Relaxed surfaces of LaPrS3 (Pnma)

Miller indices refer to the conventional cell with roughly a = 7.6 Å, b = 4.1 Å, c = 15.8 Å. A slab's termination, or an adsorbate's site, needn't be the most stable one. Unless it was free, the lattice is the bulk crystal's, which may come from another functional.

A (100) slab (8 La, 8 Pr and 24 S atoms), relaxed in r2SCAN:
40
Lattice="4.1369 0 0 0 15.8308 0 0 0 30.6539" pbc="T T F"
S 1.034 13.676 8.07
S 3.103 8.992 8.557
S 1.034 4.674 8.773
La 1.034 11.025 9.035
Pr 3.103 14.882 9.533
Pr 1.034 7.234 9.793
S 1.034 1.114 10.12
La 3.103 3.443 10.214
S 3.103 12.234 10.617
S 3.103 6.271 11.475
S 1.034 9.617 11.703
S 1.034 3.466 12.531
S 3.103 14.846 12.469
La 1.034 12.627 12.741
Pr 1.034 0.771 13.448
Pr 3.103 8.637 13.382
La 3.103 4.67 14.138
S 1.034 6.853 14.345
S 3.103 11.415 14.299
S 3.103 1.692 15.195
S 1.034 14.139 15.459
S 3.103 8.978 16.309
S 1.034 4.416 16.355
La 1.034 11.161 16.516
Pr 3.103 15.059 17.205
Pr 1.034 7.194 17.272
La 3.103 3.204 17.913
S 3.103 12.365 18.123
S 1.034 0.985 18.185
S 3.103 6.214 18.951
S 1.034 9.559 19.179
S 1.034 3.596 20.036
La 1.034 12.388 20.44
S 3.103 14.717 20.533
Pr 3.103 8.597 20.861
Pr 1.034 0.949 21.121
La 3.103 4.806 21.619
S 3.103 11.157 21.88
S 1.034 6.838 22.096
S 3.103 2.155 22.584

A (101) slab (8 La, 8 Pr and 24 S atoms), relaxed in r2SCAN:
40
Lattice="4.1369 0 0 0 17.5563 0 0 0 30.1406" pbc="T T F"
La 1.034 8.591 8.288
S 3.103 10.477 8.527
S 3.103 6.587 8.553
S 3.103 13.816 9.445
Pr 1.034 15.708 10.167
La 1.034 11.869 10.387
Pr 1.034 5.603 10.492
S 1.034 2.924 10.579
S 3.103 17.342 10.948
S 1.034 8.674 11.05
La 3.103 2.444 12.423
S 3.103 5.617 12.376
S 3.103 11.423 12.423
S 1.034 14.39 12.563
Pr 3.103 8.559 13.023
S 1.034 0.529 13.69
Pr 3.103 16.097 13.711
S 1.034 3.626 14.523
La 1.034 12.219 14.615
S 1.034 7.394 14.693
S 3.103 10.162 15.447
La 3.103 5.337 15.526
S 3.103 13.93 15.617
Pr 1.034 1.459 16.43
S 3.103 17.028 16.451
Pr 1.034 8.998 17.117
S 3.103 3.167 17.578
S 1.034 6.134 17.717
La 1.034 15.112 17.717
S 1.034 11.939 17.765
S 3.103 8.882 19.09
S 1.034 0.215 19.193
Pr 3.103 11.953 19.649
S 3.103 14.633 19.561
La 3.103 5.687 19.753
Pr 3.103 1.848 19.973
S 1.034 3.741 20.696
S 1.034 7.079 21.613
S 1.034 10.969 21.588
La 3.103 8.965 21.853

A (201) slab (12 La, 12 Pr and 36 S atoms), relaxed in r2SCAN with the first 28 atoms held:
60
Lattice="4.1369 0 0 0 32.5586 0 0 0 29.7762" pbc="T T F"
S 3.103 17.923 12.563
Pr 3.103 8.796 12.767
S 3.103 28.922 12.759
S 3.103 11.695 12.986
S 1.034 20.864 13.1
S 1.034 3.637 13.327
Pr 1.034 23.763 13.319
S 1.034 14.636 13.522
S 1.034 7.34 14.198
S 3.103 31.764 14.222
La 3.103 5.195 14.575
S 1.034 26.544 14.57
Pr 1.034 1.153 14.837
Pr 3.103 16.011 14.939
La 3.103 20.041 14.919
La 1.034 29.681 14.858
La 1.034 11.969 15.201
S 3.103 23.179 15.206
S 3.103 9.824 15.579
S 1.034 17.958 15.555
S 3.103 2.528 16.254
S 3.103 13.527 16.449
Pr 3.103 25.96 16.457
S 3.103 28.859 16.676
S 1.034 5.469 16.791
Pr 1.034 8.368 17.01
S 1.034 20.801 17.018
S 1.034 31.8 17.213
S 3.103 7.811 8.057
La 1.034 9.849 8.214
S 3.103 11.618 8.897
S 1.034 3.739 9.334
Pr 1.034 6.402 9.697
S 1.034 29.723 10.041
S 3.103 14.693 10.448
S 1.034 9.315 10.911
La 1.034 12.641 11.016
La 3.103 2.948 11.107
Pr 3.103 31.187 11.225
S 1.034 0.783 11.484
Pr 1.034 16.502 11.466
S 3.103 6.03 11.564
La 1.034 27.307 11.633
S 3.103 25.195 11.68
La 3.103 22.416 18.144
S 1.034 24.527 18.096
S 1.034 11.134 18.212
Pr 3.103 0.662 18.311
S 3.103 16.381 18.292
Pr 1.034 18.535 18.551
La 1.034 14.216 18.669
La 3.103 4.523 18.761
S 3.103 7.849 18.865
S 1.034 2.471 19.328
S 3.103 19.999 19.735
Pr 3.103 10.762 20.079
S 3.103 13.425 20.442
S 1.034 5.546 20.879
La 3.103 7.315 21.562
S 1.034 9.353 21.72

A (001) slab (8 La, 8 Pr and 24 S atoms), relaxed in r2SCAN with the first 20 atoms held:
40
Lattice="7.5901 0 0 0 8.2739 0 0 0 31.4708" pbc="T T F"
La 2.701 1.034 12.751
La 2.701 5.171 12.751
S 4.919 3.103 13.001
S 4.919 7.24 13.001
S 1.124 3.103 13.975
S 1.124 7.24 13.975
La 6.496 1.034 14.224
La 6.496 5.171 14.224
S 3.712 1.034 15.735
S 3.712 5.171 15.735
S 6.629 3.103 16.398
S 6.629 7.24 16.398
Pr 2.013 3.103 16.743
Pr 2.013 7.24 16.743
Pr 5.577 1.034 18.148
Pr 5.577 5.171 18.148
S 0.961 1.034 18.493
S 0.961 5.171 18.493
S 3.878 3.103 19.156
S 3.878 7.24 19.156
S 0.472 3.103 7.819
S 4.761 0.971 8.412
S 4.761 5.234 8.412
Pr 2.026 1.177 8.944
Pr 2.026 5.028 8.944
Pr 5.9 3.103 9.904
Pr 5.583 7.24 10.168
S 2.953 3.103 10.626
S 2.753 7.24 10.608
S 7.576 0.992 11.087
S 7.576 5.213 11.087
La 1.093 3.103 20.552
S 6.435 1.196 20.935
S 6.435 5.009 20.935
La 0.942 7.24 21.039
La 4.616 3.103 21.869
La 4.742 7.24 21.996
S 2.662 1.095 22.118
S 2.662 5.11 22.118
S 7.019 7.24 23.334

A (100) slab (12 La, 12 Pr and 36 S atoms), relaxed in r2SCAN with the first 24 atoms held:
60
Lattice="4.1369 0 0 0 15.8308 0 0 0 38.244" pbc="T T F"
S 1.034 6.868 14.366
S 3.103 1.71 15.244
S 1.034 14.121 15.41
S 3.103 8.963 16.288
La 1.034 11.137 16.421
S 1.034 4.445 16.451
Pr 3.103 15.128 17.109
Pr 1.034 7.213 17.34
La 3.103 3.221 18.028
S 3.103 12.36 17.998
S 1.034 1.047 18.161
S 3.103 6.205 19.039
S 1.034 9.626 19.205
S 3.103 14.784 20.083
S 1.034 3.471 20.246
La 1.034 12.61 20.216
Pr 3.103 8.618 20.904
Pr 1.034 0.703 21.135
La 3.103 4.694 21.823
S 3.103 11.386 21.793
S 1.034 6.868 21.956
S 3.103 1.71 22.834
S 1.034 14.121 23
S 3.103 8.963 23.878
S 1.034 13.705 8.064
S 3.103 9.008 8.541
S 1.034 4.682 8.792
La 1.034 11.04 9.014
Pr 3.103 14.912 9.527
Pr 1.034 7.25 9.789
S 1.034 1.141 10.142
La 3.103 3.467 10.247
S 3.103 12.257 10.596
S 3.103 6.282 11.479
S 1.034 9.621 11.678
S 3.103 14.872 12.46
S 1.034 3.489 12.582
La 1.034 12.65 12.707
Pr 3.103 8.623 13.355
Pr 1.034 0.786 13.466
La 3.103 4.681 14.205
S 3.103 11.404 14.245
S 1.034 4.426 23.999
La 1.034 11.15 24.039
Pr 3.103 15.045 24.778
Pr 1.034 7.208 24.889
La 3.103 3.18 25.537
S 3.103 12.342 25.662
S 1.034 0.959 25.784
S 3.103 6.209 26.566
S 1.034 9.549 26.765
S 1.034 3.574 27.648
La 1.034 12.364 27.997
S 3.103 14.69 28.102
Pr 3.103 8.581 28.455
Pr 1.034 0.919 28.717
La 3.103 4.791 29.23
S 3.103 11.149 29.452
S 1.034 6.823 29.703
S 3.103 2.126 30.18
